Relaxed crystal structures

La2WO5(O2) (I4/mcm), relaxed in r2SCAN+rVV10:
{"group": "I4/mcm", "cell": {"a": 9.091, "c": 7.713}, "sites": [["La", "8h", 0.1573, 0.6573, 0], ["W", "4c", 0, 0, 0], ["O", "4a", 0, 0, 0.25], ["O", "8g", 0, 0.5, 0.1576], ["O", "16k", 0.0751, 0.1958, 0]]}

La2WO5(O2) (P21/c), relaxed in r2SCAN+rVV10:
{"group": "P2_1/c", "cell": {"a": 5.377, "b": 11.26, "c": 8.658, "beta": 89.87}, "sites": [["La", "4e", 0.2576, 0.4328, 0.1459], ["La", "4e", 0.2205, 0.7985, 1.0556], ["W", "4e", 0.2786, 0.1358, 0.2495], ["O", "4e", 0.5132, 0.2559, 0.2035], ["O", "4e", 0.0245, 0.2465, 0.1918], ["O", "4e", 0.5088, 0.114, 0.4174], ["O", "4e", 0.0329, 0.1092, 0.4102], ["O", "4e", 0.294, 0.9772, 0.2123], ["O", "4e", 0.3335, 0.1391, 1.0074], ["O", "4e", 0.1711, 0.0602, 0.9222]]}

La2WO5(O2) (Pnma), relaxed in r2SCAN+rVV10:
{"group": "Pnma", "cell": {"a": 8.016, "b": 5.477, "c": 11.741}, "sites": [["La", "4c", 0.0672, 0.25, 0.2256], ["La", "4c", 0.1639, 0.25, 0.5723], ["W", "4c", 0.227, 0.25, 0.8773], ["O", "4c", 0.2218, 0.25, 0.0353], ["O", "8d", -0.0254, 0.1169, 0.9032], ["O", "8d", 0.0969, 0.5133, 0.3969], ["O", "8d", 0.1863, 0.0205, 0.7522]]}

La2WO5(O2) (P212121), relaxed in r2SCAN+rVV10:
{"group": "P2_12_12_1", "cell": {"a": 8.226, "b": 5.421, "c": 11.382}, "sites": [["La", "4a", 0.0643, 0.2535, 0.9696], ["La", "4a", 0.1555, 0.2468, 0.3238], ["W", "4a", 0.2288, 0.2463, 0.6353], ["O", "4a", 0.223, 0.2042, 0.7965], ["O", "4a", 0.9712, 0.1677, 0.6591], ["O", "4a", 0.9056, 0.1517, 0.7784], ["O", "4a", 0.0986, 0.5196, 0.1486], ["O", "4a", 0.094, 0.984, 0.1439], ["O", "4a", 0.1782, 0.0187, 0.5114], ["O", "4a", 0.1678, 0.4776, 0.514]]}

La2WO5(O2) (P3), relaxed in r2SCAN+rVV10:
{"group": "P3", "cell": {"a": 9.149, "c": 5.391}, "sites": [["La", "3d", 0.3958, 0.0946, 0.25], ["La", "3d", 0.606, 0.9062, 0.7271], ["W", "1b", "1/3", "2/3", 0.2282], ["W", "1c", "2/3", "1/3", 0.7549], ["W", "1a", 0, 0, -0.1148], ["O", "3d", 0.159, 0.5215, 0.0058], ["O", "3d", 0.1639, 0.5149, 0.4656], ["O", "3d", 0.839, 0.4771, 0.5235], ["O", "3d", 0.8379, 0.4853, 0.9781], ["O", "3d", 0.2003, 0.0492, 0.7457], ["O", "3d", 0.1129, 0.2053, 0.1207], ["O", "3d", 0.226, 0.2302, 0.3209]]}

La2WO5(O2) (P212121), relaxed in r2SCAN+rVV10:
{"group": "P2_12_12_1", "cell": {"a": 7.595, "b": 5.537, "c": 12.231}, "sites": [["La", "4a", 0.0668, 0.2708, 0.9914], ["La", "4a", 0.1826, 0.2507, 0.3094], ["W", "4a", 0.1987, 0.2372, 0.6089], ["O", "4a", 0.9657, 0.1695, 0.6104], ["O", "4a", 0.1424, 0.1757, 0.7823], ["O", "4a", -0.0426, 0.1496, 0.8144], ["O", "4a", 0.3781, 0.0118, 0.6534], ["O", "4a", 0.3736, 0.4681, 0.6605], ["O", "4a", 0.2017, 0.0202, 0.4843], ["O", "4a", 0.1731, 0.4708, 0.4942]]}

La2WO5(O2) (P21), relaxed in r2SCAN+rVV10:
{"group": "P2_1", "cell": {"a": 5.328, "b": 5.384, "c": 9.148, "beta": 102.3}, "sites": [["La", "2a", 0.2424, 0.25, -0.0009], ["La", "2a", 0.3728, 0.7649, 0.3354], ["W", "2a", 0.8315, 0.2526, 0.272], ["O", "2a", 0.0427, 0.0247, 0.1773], ["O", "2a", 0.05, 0.4831, 0.1837], ["O", "2a", 0.5811, 0.0193, 0.1611], ["O", "2a", 0.5727, 0.4826, 0.1656], ["O", "2a", 0.6408, 0.1949, 0.4165], ["O", "2a", 0.1217, 0.1234, 0.4411], ["O", "2a", 0.1004, 0.1167, 0.5958]]}

La2WO5(O2) (C2/c), relaxed in r2SCAN+rVV10:
{"group": "C2/c", "cell": {"a": 18.01, "b": 12.084, "c": 5.513, "beta": 109.95}, "sites": [["La", "4e", 0, 0.1283, 0.25], ["La", "4e", 0, 0.6269, 0.25], ["La", "8f", 0.1796, 0.3664, 0.4682], ["W", "8f", 0.1462, 0.1454, 0.8628], ["O", "8f", 0.0775, 0.2494, 0.5658], ["O", "8f", 0.2146, 0.0679, 0.1194], ["O", "8f", 0.1028, 0.2254, 0.0655], ["O", "8f", 0.2231, 0.1937, 0.7313], ["O", "8f", 0.0783, 0.039, 0.6914], ["O", "8f", 0.129, 0.5379, 0.2737], ["O", "8f", 0.0659, 0.455, 0.1948]]}

La2WO5(O2) (P1), relaxed in r2SCAN+rVV10:
{"group": "P1", "cell": {"a": 8.775, "b": 7.228, "c": 5.515, "alpha": 67.45, "beta": 72.47, "gamma": 60.46}, "sites": [["La", "1a", 0.22, 0.754, 0.477], ["La", "1a", 0.764, 0.2323, 0.5353], ["La", "1a", 0.5903, 0.7569, 0.8579], ["La", "1a", 0.3812, 0.2616, 0.1474], ["W", "1a", 0.8758, 0.7939, 0.1484], ["W", "1a", 0.1095, 0.2006, 0.8629], ["O", "1a", 0.6602, 0.0066, 0.9483], ["O", "1a", 0.3235, 0.9928, 0.0717], ["O", "1a", 0.0823, 0.6208, 0.287], ["O", "1a", 0.9053, 0.3662, 0.722], ["O", "1a", 0.7358, 0.9196, 0.4206], ["O", "1a", 0.257, 0.0777, 0.5925], ["O", "1a", 0.9889, 0.9045, 0.8181], ["O", "1a", 0.9975, 0.0844, 0.1924], ["O", "1a", 0.8229, 0.58, 0.166], ["O", "1a", 0.1535, 0.42, 0.852], ["O", "1a", 0.5247, 0.5448, 0.3251], ["O", "1a", 0.4523, 0.3802, 0.4597], ["O", "1a", 0.5628, 0.4454, 0.8583], ["O", "1a", 0.3813, 0.6181, 0.8648]]}

La2WO5(O2) (P3), relaxed in r2SCAN+rVV10:
{"group": "P3", "cell": {"a": 9.236, "c": 5.481}, "sites": [["La", "3d", 0.4124, 0.0908, 0.25], ["La", "3d", 0.6206, 0.9096, 0.7347], ["W", "1b", "1/3", "2/3", 0.2276], ["W", "1c", "2/3", "1/3", 0.7407], ["W", "1a", 0, 0, 0.1918], ["O", "3d", 0.168, 0.5053, 0.0052], ["O", "3d", 0.1524, 0.5469, 0.4501], ["O", "3d", 0.8319, 0.4876, 0.5106], ["O", "3d", 0.8375, 0.4817, 0.9597], ["O", "3d", 0.1941, 0.1524, 0.0577], ["O", "3d", 0.0788, 0.2011, 0.4276], ["O", "3d", 0.9792, 0.2046, 0.6311]]}

La2WO5(O2) (P-1), relaxed in r2SCAN+rVV10:
{"group": "P-1", "cell": {"a": 18.531, "b": 9.251, "c": 5.348, "alpha": 90.01, "beta": 90.05, "gamma": 119.88}, "sites": [["La", "2i", 0.4576, 0.1009, 0.2545], ["La", "2i", 0.1995, 0.3051, 0.2524], ["La", "2i", 0.0939, 0.5909, 0.2557], ["La", "2i", 0.0604, 0.916, 0.7546], ["La", "2i", 0.2898, 0.6944, 0.7524], ["La", "2i", 0.4001, 0.3834, 0.756], ["W", "2i", 0.4116, 0.6594, 0.2525], ["W", "2i", 0.0794, 0.326, 0.7447], ["W", "2i", 0.2521, -0.002, 0.2717], ["O", "2i", 0.3288, 0.5059, 0.0199], ["O", "2i", 0.4879, 0.6438, 0.0225], ["O", "2i", 0.4188, 0.8299, 0.021], ["O", "2i", 0.3249, 0.5241, 0.4784], ["O", "2i", 0.4795, 0.6202, 0.4814], ["O", "2i", 0.4278, 0.8344, 0.4784], ["O", "2i", 0.1658, 0.4689, 0.5149], ["O", "2i", 0.0082, 0.3562, 0.5174], ["O", "2i", 0.0623, 0.1546, 0.5144], ["O", "2i", 0.1637, 0.4792, 0.9736], ["O", "2i", 0.0028, 0.3419, 0.9757], ["O", "2i", 0.0714, 0.1607, 0.9758], ["O", "2i", 0.3432, 0.1715, 0.1347], ["O", "2i", 0.1656, 0.0065, 0.1307], ["O", "2i", 0.247, 0.8127, 0.1421], ["O", "2i", 0.2718, 0.1861, 0.5176], ["O", "2i", 0.1586, 0.8569, 0.5183], ["O", "2i", 0.3239, 0.9609, 0.5278], ["O", "2i", 0.2075, 0.1847, 0.6736], ["O", "2i", 0.1568, 0.7311, 0.6834], ["O", "2i", 0.3904, 0.0942, 0.6695]]}

La2WO5(O2) (Pbca), relaxed in r2SCAN+rVV10:
{"group": "Pbca", "cell": {"a": 6.546, "b": 12.234, "c": 13.057}, "sites": [["La", "8c", 0.0499, 0.2418, 0.1284], ["La", "8c", 0.0702, 0.0656, 0.877], ["W", "8c", 0.0161, 0.5888, 0.0937], ["O", "8c", 0.0311, 0.5866, 0.2299], ["O", "8c", 0.0289, 0.5672, 0.9268], ["O", "8c", 0.0676, 0.7367, 0.0608], ["O", "8c", 0.1853, 0.0685, 0.0691], ["O", "8c", 0.2277, 0.6208, 0.7285], ["O", "8c", 0.2272, 0.2196, 0.788], ["O", "8c", 0.2379, 0.609, 0.4224]]}

La2WO6 (Pbca), relaxed in r2SCAN+rVV10:
{"group": "Pbca", "cell": {"a": 6.34, "b": 12.216, "c": 12.811}, "sites": [["La", "8c", 0.0374, 0.2436, 0.1374], ["La", "8c", 0.047, 0.0726, 0.8706], ["W", "8c", 0.014, 0.5896, 0.0917], ["O", "8c", 0.0311, 0.5873, 0.2319], ["O", "8c", 0.0181, 0.5683, 0.9247], ["O", "8c", 0.0523, 0.7396, 0.0617], ["O", "8c", 0.1861, 0.0731, 0.0657], ["O", "8c", 0.2224, 0.6637, 0.7507], ["O", "8c", 0.227, 0.6033, 0.4243]]}
